Relaxed structures from a DFT study of interstitial H near the interface of amorphous HfO2 on amorphous In3GaZn2O8

They can include metastable forms and reference structures, such as a clean host or a free molecule. Learned potentials proposed many of the starting structures, and made any amorphous part.

A periodic cell (Ga20HHf80In60O320Zn40, charge +1), relaxed in HSE06:
521
Lattice="11 11 0 -11 11 0 0 0 26.6804" pbc="T T T"
In 1.702 9.256 0.282
O 4.336 16.786 0.323
In 1.716 20.246 0.261
O 4.38 5.761 0.447
O 5.051 11.032 0.523
O -5.967 11.066 0.535
O -7.528 8.297 0.714
O 3.448 8.254 0.72
Ga 0.825 15.081 0.748
Ga 0.846 4.098 0.758
H 5.29 5.585 0.75
O -0.483 5.407 0.933
In -1.364 12.818 0.942
O -0.517 16.39 0.903
In -1.37 1.837 0.956
O 0.381 7.812 1.131
Zn -5.909 12.929 1.109
Zn 5.067 12.894 1.107
O 0.381 18.792 1.118
O -3.981 5.306 1.426
Zn -4.113 7.388 1.42
O -4.087 16.324 1.408
Zn 6.916 7.517 1.487
O -3.572 9.683 1.465
O 7.44 9.655 1.474
O -2.158 7.354 1.554
O -2.159 18.342 1.57
In -1.403 9.4 1.795
In -1.368 20.405 1.781
O 0.626 2.618 1.925
In -6.149 9.532 1.948
O 0.681 10.238 1.902
In -9.089 11.957 1.932
In 1.893 11.96 1.94
O 0.59 13.6 1.916
O 0.707 21.225 1.885
O 1.954 5.126 1.957
In 4.812 9.545 1.952
O 1.921 16.08 1.958
In 3.649 17.537 2.1
In 3.587 6.605 2.226
Zn -3.787 11.407 2.336
Zn 7.216 11.411 2.298
In -2.147 16.286 2.325
In -2.12 5.271 2.353
Ga 0.684 6.475 2.405
O -7.428 13.172 2.432
O 3.556 13.161 2.433
Ga 0.713 17.468 2.406
O -1.774 11.426 2.486
O 9.235 11.414 2.474
O -4.547 13.286 2.541
O 6.442 13.291 2.512
Zn 5.931 15.137 2.458
Zn -5.015 15.121 2.605
O -1.846 14.232 2.737
O -1.829 3.209 2.76
O -5.632 7.636 2.752
O 5.347 7.662 2.775
O -7.89 10.424 2.916
O 3.092 10.418 2.924
Zn 3.015 3.83 3.259
O 2.027 7.395 3.324
Zn 3.013 14.831 3.267
O 2.101 18.373 3.255
O 4.59 16.048 3.438
O 4.59 5.072 3.465
O 5.756 10.712 3.536
O -5.243 10.704 3.554
O -0.543 16.98 3.643
O -0.541 5.978 3.662
In 1.48 9.305 3.715
In 1.526 20.268 3.692
O -0.781 9.109 3.886
Zn -6.795 11.854 3.852
Zn 4.203 11.857 3.852
O -0.751 20.104 3.871
In -0.002 3.346 4.008
Zn -3.193 13.442 3.99
Zn 7.764 13.446 3.972
In -0.007 14.353 3.989
O -3.132 5.625 4.237
O -3.161 16.608 4.207
O 0.649 1.277 4.308
O 0.648 12.272 4.307
In -1.085 11.126 4.535
In 9.924 11.12 4.523
O 1.84 4.019 4.739
In -5.259 6.586 4.664
In 5.748 6.607 4.689
In -1.797 7.392 4.679
O 1.831 15.007 4.744
In -1.779 18.396 4.661
O 7.269 8.111 4.837
O -3.75 8.101 4.869
O 7.99 11.68 4.936
O -3.015 11.683 4.95
In -4.398 9.937 5.334
In 6.612 9.947 5.316
O -7.553 12.312 5.51
O 3.45 12.315 5.509
O -1.213 3.671 5.634
O -1.23 14.658 5.611
O 3.797 6.926 5.656
O -9.181 9.307 5.74
O -3.96 14.102 5.681
O 7.054 14.096 5.682
O 3.801 17.909 5.666
O 1.816 9.339 5.755
Ga -2.933 15.659 5.844
Ga -2.926 4.657 5.853
In 2.583 5.266 6.221
In 2.586 16.256 6.221
O -6.289 9.707 6.323
O 4.718 9.711 6.31
In -9.494 12.09 6.259
In 1.509 12.087 6.259
O -4.698 5.519 6.352
O -4.687 16.534 6.359
Ga -7.678 8.469 6.514
Ga 3.319 8.485 6.512
O -0.382 11.016 6.534
O 10.62 11.014 6.528
O -1.122 18.912 6.543
O -1.12 7.91 6.554
Ga -6.766 11.402 6.921
Ga 4.241 11.405 6.918
Zn -5.507 14.596 6.887
Zn 5.497 14.596 6.881
Zn 0.287 9.158 6.991
In -3.404 12.428 6.965
In 7.608 12.425 6.954
Zn 0.291 20.156 6.979
O -3.589 10.363 7.208
O 7.415 10.36 7.198
O -2.194 5.297 7.447
O -5.46 12.575 7.404
O 5.551 12.573 7.399
O -2.183 16.299 7.427
O 3.828 4.284 7.496
O 1.003 5.498 7.482
O 3.822 15.262 7.495
O 1 16.493 7.476
In -0.44 3.955 7.663
In -0.443 14.951 7.652
O 0.835 2.232 7.916
Ga -1.86 7.026 7.946
O -8.287 11.269 7.916
O 2.721 11.272 7.915
O 0.832 13.231 7.912
Ga -1.86 18.027 7.936
O -1.934 2.302 8.067
O -1.936 13.307 8.062
Zn -4.648 6.05 8.173
O 2.792 8.105 8.237
Zn -4.652 17.053 8.182
O 2.791 19.1 8.241
In -0.718 11.57 8.571
In 10.285 11.567 8.571
O -3.471 7.542 8.739
O 7.532 7.544 8.735
O -4.676 15.084 8.808
O 6.325 15.08 8.809
O 0.459 9.757 8.87
O 0.458 20.754 8.862
Zn 1.462 6.708 8.979
Zn 1.459 17.703 8.974
In -3.981 9.645 9.09
In 7.022 9.65 9.085
O -0.597 7.008 9.291
O -0.6 18.008 9.283
Zn -5.589 12.316 9.423
Zn 5.415 12.318 9.417
Zn -8.883 12.917 9.36
Zn 2.119 12.921 9.356
In 4.293 4.463 9.55
In -8.407 9.768 9.532
In 2.598 9.772 9.532
In 4.295 15.46 9.544
O -5.991 10.384 9.573
O 5.011 10.384 9.57
O -1.98 10.034 9.736
O 9.022 10.034 9.733
O -3.718 12.26 9.719
O 7.283 12.253 9.722
In -2.99 14.357 9.749
In -2.989 3.354 9.75
O -0.976 4.226 9.789
O -5.742 6.412 9.83
O 5.256 6.417 9.834
O -0.979 15.227 9.782
O 3.975 13.45 9.883
O -7.028 13.452 9.883
O 2.649 16.648 10.246
O 2.648 5.65 10.252
Ga -0.511 8.792 10.264
Ga -0.511 19.79 10.259
O -0.587 1.188 10.522
O -0.59 12.189 10.52
O 1.318 8.03 10.714
O -8.695 11.435 10.742
O 2.305 11.438 10.74
O 1.312 19.029 10.708
Ga -1.208 5.893 10.781
Ga -1.209 16.893 10.774
In -4.006 7.04 10.988
In 6.995 7.045 10.989
In 3.764 7.174 11.14
In 3.767 18.169 11.136
O 1.64 2.954 11.188
O -2.998 5.258 11.166
O -4.37 9.056 11.158
O 6.635 9.061 11.155
In -2.495 11.578 11.246
In 8.508 11.575 11.248
O 1.639 13.955 11.18
O -3.001 16.26 11.162
O -1.845 7.652 11.325
O -1.845 18.652 11.322
O -7.44 9.135 11.537
O 3.565 9.141 11.539
Ga -5.849 10.118 11.536
Ga 5.156 10.122 11.534
In -0.399 3.019 11.578
In -0.399 14.021 11.573
O -2.493 2.697 11.769
Zn -10.254 11.376 11.849
Zn 0.746 11.376 11.845
O -2.493 13.7 11.767
In -7.448 12.911 11.92
In 3.554 12.91 11.918
O 4.036 4.062 12.105
In 2.023 4.774 12.109
O -0.209 9.679 12.088
O 4.036 15.059 12.107
In 2.023 15.774 12.103
O -0.209 20.679 12.086
O -0.133 5.222 12.171
O -5.585 11.874 12.216
O 5.417 11.875 12.217
O -0.136 16.221 12.163
O -5.601 6.739 12.546
O 5.399 6.744 12.547
In 1.311 8.316 12.789
In 1.313 19.315 12.783
Zn -2.956 4.203 12.908
Zn -2.956 15.206 12.903
O -2.952 10.693 13.019
O 8.052 10.692 13.023
In -1.89 8.791 13.081
In -1.887 19.79 13.08
O -0.17 1.516 13.162
O 2.592 6.591 13.173
O -0.171 12.516 13.156
O 2.592 17.588 13.166
Ga 4.969 5.089 13.268
Ga 4.968 16.086 13.272
O -8.379 12.01 13.569
O 2.62 12.006 13.564
O -5.801 9.852 13.672
O 5.202 9.855 13.673
O -4.611 15.092 13.796
O 6.389 15.091 13.802
O -0.309 7.485 13.862
O -0.307 18.483 13.857
O 1.237 3.938 13.962
Zn -5.134 8.044 13.977
Zn 5.87 8.048 13.977
O 1.235 14.934 13.95
O -3.274 7.744 14.106
O 7.728 7.742 14.103
Hf -4.64 11.41 14.205
Hf 6.363 11.413 14.207
Zn -7.629 10.367 14.331
Zn 3.375 10.367 14.33
O -1.808 4.602 14.421
Hf -0.03 5.579 14.377
O -1.81 15.599 14.418
Hf -0.031 16.575 14.369
Hf 1.197 2.036 14.688
O -8.77 8.768 14.652
O 2.229 8.766 14.661
Zn -1.208 11.745 14.695
Zn 9.795 11.74 14.703
Hf 1.198 13.036 14.68
O 4.319 5.301 15.006
O 4.319 16.301 15.009
O -5.785 12.924 15.097
O 5.217 12.926 15.099
Hf 3.139 6.995 15.344
Hf 3.133 17.997 15.342
O -10.5 10.961 15.4
O 0.496 10.961 15.395
O -2.92 11.456 15.382
O 8.081 11.457 15.387
Zn -2.71 6.717 15.573
Zn -2.709 17.717 15.573
O -0.551 2.45 15.668
O -6.107 7.976 15.675
O 4.895 7.979 15.674
O -0.549 13.451 15.66
O 1.487 5.928 15.831
Hf -5.171 14.898 15.767
Hf 5.825 14.899 15.774
O 1.484 16.915 15.818
O -5.125 10.766 16.188
O 5.873 10.768 16.187
O -8.529 13.383 16.238
O 2.468 13.379 16.231
O -0.99 5.952 16.261
O -7.871 10.718 16.293
O 3.126 10.72 16.289
O -0.991 16.951 16.254
Hf -1.742 3.87 16.44
O -4.039 5.447 16.393
O -3.512 13.81 16.388
O 7.489 13.81 16.394
Hf -1.741 14.867 16.437
O -4.046 16.451 16.391
Hf -9.622 9.743 16.677
Hf 1.374 9.746 16.668
Hf -6.651 12.213 16.845
Hf 4.348 12.214 16.846
O -3.355 7.937 17.071
O 7.646 7.938 17.072
Hf -5.184 8.932 17.2
Hf 5.82 8.938 17.199
O 2.508 7.836 17.289
Hf -3.21 11.918 17.309
Hf 7.789 11.922 17.314
O -6.319 14.398 17.346
O 4.669 14.396 17.346
O 2.488 18.829 17.266
O -0.194 8.294 17.385
O -0.198 19.296 17.384
O 0.144 4.119 17.606
O 0.144 15.12 17.601
Hf 0.65 17.421 17.638
Hf 0.646 6.418 17.652
O -1.525 10.688 17.668
O 9.475 10.692 17.673
Hf 2.022 3.32 17.918
Hf 2.025 14.321 17.909
O -2.357 4.659 18.227
O -1.744 13.087 18.235
O -2.364 15.662 18.222
O -1.747 2.084 18.253
Hf -1.952 8.811 18.345
O -5.047 12.271 18.324
O 5.95 12.275 18.326
Hf -1.952 19.817 18.344
Hf -3.911 6.024 18.356
O -5.683 7.394 18.438
O 5.309 7.398 18.428
Hf -3.915 17.029 18.353
O -6.496 9.896 18.533
O 4.5 9.903 18.529
O -3.772 10.025 18.527
O 7.227 10.028 18.525
O -9.705 10.681 18.48
O 1.297 10.678 18.473
O 2.183 5.19 18.721
O -7.626 12.895 18.681
O 3.37 12.895 18.681
O 2.186 16.189 18.712
O 0.906 2.142 19.136
O 0.906 13.14 19.125
Hf -0.509 0.573 19.233
Hf -0.507 11.573 19.221
Hf 3.603 8.157 19.35
O 5.991 15.81 19.34
Hf -0.942 3.682 19.439
Hf -7.37 8.151 19.397
Hf -5.742 14.002 19.43
Hf 5.248 13.999 19.445
Hf -0.941 14.686 19.429
O -5.017 15.829 19.354
O -0.305 5.879 19.521
O -2.637 7.19 19.503
O -0.306 16.892 19.509
O -2.65 18.2 19.508
O 1.494 7.727 19.757
O 1.519 18.735 19.763
O -0.978 9.495 20.004
Hf -5.095 10.694 20.029
Hf 5.907 10.704 20.032
O -0.972 20.498 20
Hf -8.496 11.683 20.086
Hf 2.504 11.683 20.084
O 6.826 13.436 20.522
O -4.164 13.452 20.512
Hf 1.535 5.79 20.645
O 3.625 6.583 20.639
Hf 1.537 16.79 20.632
O -1.157 1.952 20.714
O -2.275 4.501 20.742
O 2.722 9.715 20.741
O -6.472 12.038 20.728
O 4.519 12.038 20.727
O -1.163 12.948 20.692
O -2.271 15.514 20.736
O 3.636 17.562 20.656
O -8.275 9.727 20.75
O -5.926 9.037 20.92
O 5.087 9.039 20.911
O 0.502 4 21.047
O -10.353 11.199 21.008
O 0.645 11.193 21
O 0.49 15 21.035
Hf -1.683 6.34 21.144
O -6.705 14.689 21.121
Hf -1.688 17.355 21.136
Hf 0.712 9.079 21.195
O 4.305 14.693 21.154
Hf 0.715 20.088 21.192
O -3.68 10.639 21.397
O 7.331 10.637 21.393
O -8.684 12.93 21.724
O 2.307 12.929 21.714
O 0.126 6.968 21.909
O 0.113 17.995 21.886
Hf -3.491 14.49 21.992
Hf 7.489 14.488 22
Hf 0.335 2.157 22.08
O -2.95 7.6 22.099
Hf 0.322 13.147 22.067
O -2.948 18.606 22.123
Hf 4.417 5.496 22.159
Hf 4.398 16.498 22.229
O -4.584 5.211 22.398
O -4.58 16.212 22.404
O 2.3 5.649 22.55
O 2.263 16.647 22.535
Hf -7.096 9.157 22.605
Hf 3.908 9.153 22.569
Hf -6.824 13.144 22.628
Hf 4.156 13.159 22.647
Hf -2.777 9.511 22.656
Hf 8.209 9.525 22.679
O 1.976 8.553 22.826
O -0.76 9.393 22.796
O 1.968 19.577 22.829
O -0.775 20.416 22.803
O -2.131 5.36 23.084
O 4.201 11.041 23.118
O -6.818 11.063 23.136
O -2.138 16.358 23.089
O -2.067 13.605 23.246
O -2.109 2.621 23.294
O -6.216 7.382 23.279
O 4.784 7.368 23.288
O -4.783 13.36 23.256
O 6.195 13.364 23.27
O -6.93 15.056 23.579
O 4.038 15.058 23.638
O 0.631 0.684 23.737
O 0.609 11.678 23.719
O 0.428 3.253 23.825
Hf -3.719 6.58 23.803
Hf 1.389 6.858 23.841
O 0.458 14.25 23.81
Hf -3.729 17.576 23.806
Hf 1.357 17.879 23.816
O -2.362 10.9 24.234
O -3.699 8.638 24.265
O 7.269 8.636 24.28
O 8.616 10.908 24.263
Hf -1.236 15.197 24.522
Hf -1.281 4.221 24.559
Hf -3.43 12.671 24.643
O 3.218 12.833 24.562
O -7.727 12.913 24.604
Hf -0.465 10.242 24.681
Hf 7.538 12.708 24.68
Hf -0.476 21.261 24.688
O 3.755 9.213 24.839
O -0.039 5.915 24.913
O -7.237 9.226 24.854
O -4.85 11.187 24.935
O 6.14 11.192 24.936
O -0.069 16.924 24.897
O -5.229 5.818 25.007
O 2.81 17.32 25.047
O 5.747 5.804 25.055
O 2.852 6.261 25.132
O 0.617 8.505 25.245
O 0.593 19.519 25.243
Hf 1.17 1.917 25.275
Hf -6.86 11.144 25.276
Hf 4.135 11.135 25.257
Hf 1.185 12.898 25.26
O -2.95 3.501 25.509
Hf 3.859 4.271 25.511
O -2.56 6.229 25.481
Hf 4.497 7.44 25.537
O -2.904 14.465 25.459
O -2.601 17.23 25.502
Hf -6.505 7.405 25.582
Hf 3.847 15.349 25.605
Hf -3.686 9.892 26.071
Hf 7.3 9.9 26.075
O -0.165 0.593 26.194
O -0.391 3.138 26.222
O -1.687 9.15 26.208
O -0.14 11.567 26.188
O -0.386 14.118 26.199
O -1.7 20.148 26.217
O 2.172 3.537 26.282
Zn -4.245 4.68 26.307
O 2.168 14.514 26.286
Zn -4.112 15.663 26.258
Hf -0.968 7.117 26.361
O 5.266 14.192 26.395
O -5.705 14.251 26.412
Hf -0.974 18.109 26.355
O -8.63 11.315 26.487
O 2.389 11.294 26.508
O -4.958 8.323 26.56
O 6.016 8.314 26.574
O -3.033 11.959 26.605
O 7.945 11.955 26.637
